Relaxed point defects in Pt8Te (I4/mmm)

Each is one defect in a periodic cell, named by the atoms that it adds and removes. Nearby atoms may have rearranged, and its site needn't be the most stable one. Unless it was free, the lattice is the bulk crystal's, which may come from another functional.

One Te vacancy (Pt48Te5), relaxed in r2SCAN+rVV10:
53
Lattice="8.4706 0 -3.9601 8.4706 -8.4706 -7.9203 0 0 -11.8804" pbc="T T T"
Pt 14.103 -8.469 -19.818
Pt 7.091 -7.091 -17.891
Pt 9.855 -7.096 -17.891
Pt 12.683 -7.084 -17.838
Pt 9.854 -4.237 -17.818
Te 8.452 -8.452 -15.929
Pt 5.659 -5.659 -15.879
Pt 11.27 -5.673 -15.856
Pt 8.469 -5.633 -15.858
Pt 8.472 -2.751 -15.852
Pt 7.04 -7.04 -13.877
Pt 9.899 -7.042 -13.86
Pt 7.084 -4.212 -13.878
Pt 9.858 -4.212 -13.877
Pt 4.237 -1.383 -13.857
Pt 7.096 -1.385 -13.931
Pt 12.729 -7.083 -13.844
Te 4.266 -4.266 -13.849
Pt 14.191 -8.469 -11.869
Pt 5.68 -5.68 -11.865
Pt 8.47 -5.651 -11.879
Pt 11.268 -5.671 -11.865
Pt 2.8 -2.8 -11.894
Pt 5.673 -2.8 -11.896
Pt 8.471 -2.82 -11.882
Pt 2.751 -0.002 -11.892
Pt 1.387 -1.387 -9.973
Pt 12.704 -7.087 -9.903
Pt 7.083 -4.259 -9.884
Pt 9.858 -4.259 -9.883
Te 4.235 -4.235 -9.9
Pt 4.212 -1.388 -9.917
Pt 7.042 -1.428 -9.9
Pt 7.084 -7.084 -9.827
Pt 9.846 -7.086 -9.83
Pt 5.67 -5.67 -7.906
Pt 8.469 -5.72 -7.909
Pt 11.262 -5.68 -7.92
Pt 2.791 -2.791 -7.936
Pt 5.671 -2.797 -7.905
Pt 8.472 -2.838 -7.903
Pt 2.82 0 -7.922
Pt 5.651 0 -7.919
Te 4.205 -4.205 -5.952
Pt 7.087 -4.233 -5.943
Pt 1.431 -1.431 -5.924
Pt 4.259 -1.387 -5.923
Pt 7.086 -1.375 -5.87
Pt 5.68 -2.791 -3.96
Pt 2.812 -2.812 -3.922
Te 0.019 -0.019 -3.872
Pt 2.838 -0.002 -3.942
Pt 1.379 -1.379 -1.91
